Relaxed surfaces of Pb4HfTi3O12 (R3m)

Miller indices refer to the conventional cell with roughly a = 11.3 Å, c = 7.0 Å. A slab's termination, or an adsorbate's site, needn't be the most stable one. Unless it was free, the lattice is the bulk crystal's, which may come from another functional.

A (10-10) slab (4 Hf, 48 O, 16 Pb and 12 Ti atoms), relaxed in r2SCAN with the first 25 atoms held:
80
Lattice="7.0479 0 0 0 11.3166 0 0 0 28.0789" pbc="T T F"
O 3.486 5.658 11.7
O 1.137 1.511 12.349
O 1.137 9.806 12.349
O 1.177 4.246 12.395
O 1.177 7.071 12.395
Hf 2.167 0 13.222
Pb 5.453 0 13.222
O 5.876 2.819 13.225
Ti 2.064 5.658 13.174
O 5.876 8.497 13.225
Pb 5.391 5.658 13.26
O 3.559 1.407 14.034
O 3.526 4.252 14.045
O 3.526 7.065 14.045
O 3.559 9.91 14.034
Pb 0.692 2.796 14.836
Pb 0.692 8.521 14.836
Ti 4.414 2.87 14.879
O 1.21 5.658 14.864
Ti 4.414 8.446 14.879
O 1.137 0 14.966
O 5.835 4.147 15.616
O 5.835 7.169 15.616
O 5.876 1.412 15.661
O 5.876 9.904 15.661
O 1.404 8.268 7.184
O 1.324 2.361 7.255
Pb 6.312 8.14 7.92
Pb 6.247 2.39 8.022
O 6.046 5.981 8.494
O 5.878 0.223 8.59
Ti 2.326 2.732 8.659
Ti 2.329 8.513 8.655
O 3.339 4.257 8.904
O 3.387 9.999 9.052
O 3.374 7.14 9.183
O 3.444 1.419 9.257
Hf 4.528 5.609 9.815
O 0.904 8.486 9.842
Ti 4.459 11.276 9.842
O 0.96 2.852 9.893
Pb 0.728 5.593 10.068
Pb 0.631 11.221 10.086
O 5.845 4.234 10.77
O 5.81 9.908 10.802
O 5.85 1.366 10.919
O 5.831 7.018 10.952
O 3.58 0.006 11.633
Ti 6.74 2.773 11.599
Ti 6.718 8.49 11.592
Pb 3.156 2.827 11.781
Pb 3.174 8.371 11.784
Ti 6.803 11.299 16.434
O 3.551 2.798 16.473
Pb 3.026 5.614 16.473
Hf 6.898 5.654 16.489
O 3.552 8.484 16.477
Pb 2.91 11.313 16.558
O 1.205 4.217 17.174
O 1.151 9.907 17.243
O 1.123 1.391 17.343
O 1.177 7.049 17.312
Pb 5.317 2.781 17.957
Pb 5.276 8.428 18.005
O 5.87 11.295 18.209
Ti 1.91 2.817 18.315
O 5.851 5.607 18.293
Ti 1.919 8.496 18.302
O 3.365 4.202 18.858
O 3.362 9.767 18.943
O 3.428 7.126 18.993
O 3.358 1.576 19.059
Ti 4.334 5.6 19.443
Hf 4.391 11.292 19.537
O 0.745 3.109 19.613
O 0.786 8.689 19.633
Pb 0.532 10.947 20.093
Pb 0.347 5.297 20.201
O 5.278 5.353 20.921
O 5.592 11.022 21.01

A (10-10) slab (4 Hf, 48 O, 16 Pb and 12 Ti atoms), relaxed in r2SCAN with the first 30 atoms held:
80
Lattice="7.0479 0 0 0 11.3166 0 0 0 28.9429" pbc="T T F"
O 5.876 1.407 12.463
O 5.909 4.252 12.451
O 5.909 7.065 12.451
O 5.876 9.91 12.463
O 3.559 0 13.282
Ti 6.763 2.788 13.296
Pb 3.041 2.863 13.253
Pb 3.041 8.454 13.253
Ti 6.763 8.529 13.296
O 3.486 5.658 13.384
O 1.137 1.511 14.034
O 1.137 9.806 14.034
O 1.177 4.246 14.079
O 1.177 7.071 14.079
Hf 2.167 0 14.906
Pb 5.453 0 14.906
O 5.876 2.819 14.909
Ti 2.064 5.658 14.859
Pb 5.391 5.658 14.945
O 5.876 8.497 14.909
O 3.559 1.407 15.718
O 3.526 4.252 15.73
O 3.526 7.065 15.73
O 3.559 9.91 15.718
Pb 0.692 2.796 16.52
O 1.21 5.658 16.549
Pb 0.692 8.521 16.52
Ti 4.414 2.87 16.563
Ti 4.414 8.446 16.563
O 1.137 0 16.651
Pb 4.851 0.006 6.285
O 6.436 10.102 7.05
O 6.622 6.337 7.243
O 5.604 1.261 7.784
O 5.201 4.034 8.008
Ti 6.619 4.992 8.379
Pb 3.051 5.59 8.542
Hf 7.024 0.007 8.589
Pb 6.346 8.04 8.632
O 1.271 4.142 8.924
O 1.292 1.44 9.058
O 1.342 7.174 9.225
O 1.201 9.819 9.245
Pb 5.425 2.6 9.899
O 6.001 5.712 10.014
Ti 2.078 2.729 10.09
Ti 2.129 8.527 10.213
O 5.876 11.255 10.185
O 3.488 4.215 10.482
O 3.504 7.126 10.632
O 3.513 1.479 10.747
O 3.444 9.886 10.889
Ti 4.407 11.215 11.539
O 1.157 2.842 11.601
Hf 4.552 5.716 11.583
Pb 0.748 5.735 11.667
O 1.166 8.431 11.735
Pb 0.661 11.259 11.803
O 5.858 1.451 17.239
O 5.829 7.171 17.194
O 5.765 4.153 17.322
O 5.824 9.887 17.333
Pb 3.012 5.634 18.063
Ti 6.591 0.008 18.241
O 3.458 2.809 18.228
O 3.482 8.467 18.25
Pb 2.889 11.285 18.187
Hf 6.668 5.672 18.34
O 1.03 1.38 18.984
O 1.089 7.038 18.999
O 1.086 4.313 19.139
O 1.064 9.979 19.078
Ti 2.032 2.778 19.498
Ti 2.036 8.493 19.496
O 5.48 0.251 19.626
O 5.347 6.046 19.717
Pb 5.179 2.428 20.09
Pb 5.138 8.207 20.214
O 3.07 2.487 20.889
O 3.018 8.346 20.943

A (10-11) slab (2 Hf, 24 O, 8 Pb and 6 Ti atoms), relaxed in r2SCAN with the first 16 atoms held:
40
Lattice="6.9432 0 0 -2.2792 6.5584 0 0 0 26.4438" pbc="T T F"
Pb 1.05 1.477 11.514
Pb 3.343 4.701 11.486
Ti 4.523 1.549 11.637
Ti -0.021 4.781 11.637
O 3.489 0.042 11.859
O -1.106 3.309 11.859
O 3.616 2.478 13.222
O 1.153 4.229 13.222
O 5.837 0.882 13.281
O -1.083 5.803 13.281
Pb 5.729 3.117 14.313
Pb 1.064 6.435 14.313
Ti 4.643 6.528 14.457
Hf 2.323 3.267 14.568
O 1.153 1.622 14.75
O 3.558 5.004 14.75
Pb 5.895 2.67 6.754
O 6.319 0.652 7.218
O 3.807 2.289 7.671
O 1.137 3.63 7.662
Pb 1.212 5.661 8.529
Ti 2.532 2.872 8.695
Hf 6.836 0.003 8.968
O 3.36 4.862 8.981
O 1.428 1.379 9.15
O 5.788 0.869 10.389
O -1.147 5.645 10.419
O 3.448 2.513 10.543
O 1.216 4.176 10.454
O 5.868 0.786 16.098
O -1.112 5.847 16.069
O 3.329 2.307 16.309
O 1.39 4.349 16.302
Ti 4.872 1.811 17.232
Ti -0.191 4.768 17.225
Pb 1.435 1.263 17.386
Pb 3.255 5.32 17.394
O -1.112 3.279 17.775
O 4.628 0.629 18.46
O -0.012 5.913 18.489

A (12-32) slab (4 Hf, 48 O, 16 Pb and 12 Ti atoms), relaxed in r2SCAN with the first 33 atoms held:
80
Lattice="8.0477 0 0 -3.9328 12.6809 0 0 0 24.705" pbc="T T F"
Pb -2.187 9.944 10.447
Pb 1.837 10.004 10.417
Ti 3.884 3.681 10.616
Ti -0.14 3.754 10.579
O 2.056 3.808 10.799
O 6.08 3.826 10.79
O 0.091 5.609 11.417
O 4.102 5.724 11.425
O 0.109 12.074 11.432
O 4.162 12.083 11.45
Pb 5.768 1.124 11.739
Pb 1.812 1.137 11.764
Ti 3.987 7.515 11.837
Hf -0.015 7.565 11.936
O -2.034 7.647 12.099
O 2.116 7.647 12.099
O 4.115 3.256 12.606
O 0.078 3.195 12.704
O 0.138 9.544 12.733
O 4.133 9.535 12.715
Pb 1.837 4.895 13
Pb 5.861 4.955 12.97
Ti -0.049 11.386 13.132
Ti 3.975 11.312 13.169
O -1.877 11.458 13.344
O 2.147 11.44 13.353
O 4.115 0.559 13.97
O 0.078 0.674 13.978
O 0.138 7.033 14.003
O 4.133 7.024 13.985
Pb -2.189 8.756 14.292
Pb 1.903 8.769 14.317
Ti -0.037 2.465 14.39
O 0.092 7.184 7.488
O 4.018 7.099 7.581
O 3.972 0.697 7.662
O -0.159 0.998 7.653
Pb 5.66 2.126 8.08
Pb 1.569 2.315 8.119
Ti -0.181 8.734 8.267
Ti 3.849 8.708 8.306
O -1.998 8.852 8.318
O 2.05 8.916 8.306
O 0.115 4.256 8.839
Pb 5.598 5.992 8.797
Pb 1.633 6.087 8.78
O 4.075 4.349 8.909
O 4.114 10.635 8.873
O 0.033 10.716 8.897
Ti -0.06 12.539 9.209
Hf 4.004 12.571 9.291
O 1.993 0.11 9.524
O 5.912 0.086 9.539
O 0.085 8.237 10.058
O 4.057 8.222 10.135
O 0.099 1.9 10.243
O 4.083 1.882 10.173
Hf 4.049 2.553 14.543
O 6.165 2.781 14.549
O 2.012 2.607 14.743
O 4.22 10.822 15.267
O 0.107 10.828 15.352
O 4.129 4.473 15.475
O 0.162 4.573 15.496
Pb -2.075 12.627 15.467
Pb 1.885 12.626 15.637
Ti -0.109 6.421 15.687
Ti 3.92 6.357 15.65
O -1.867 6.369 15.876
O 2.158 6.359 15.924
O 4.509 1.806 16.423
O -0.031 2.075 16.399
O 4.168 8.139 16.546
O 0.129 8.243 16.528
Pb 1.684 3.567 16.799
Pb 6.098 3.393 16.864
Ti 0.065 9.947 16.919
Hf 4.117 9.953 16.999
O -1.835 10.285 17.39
O 2.049 10.301 17.358
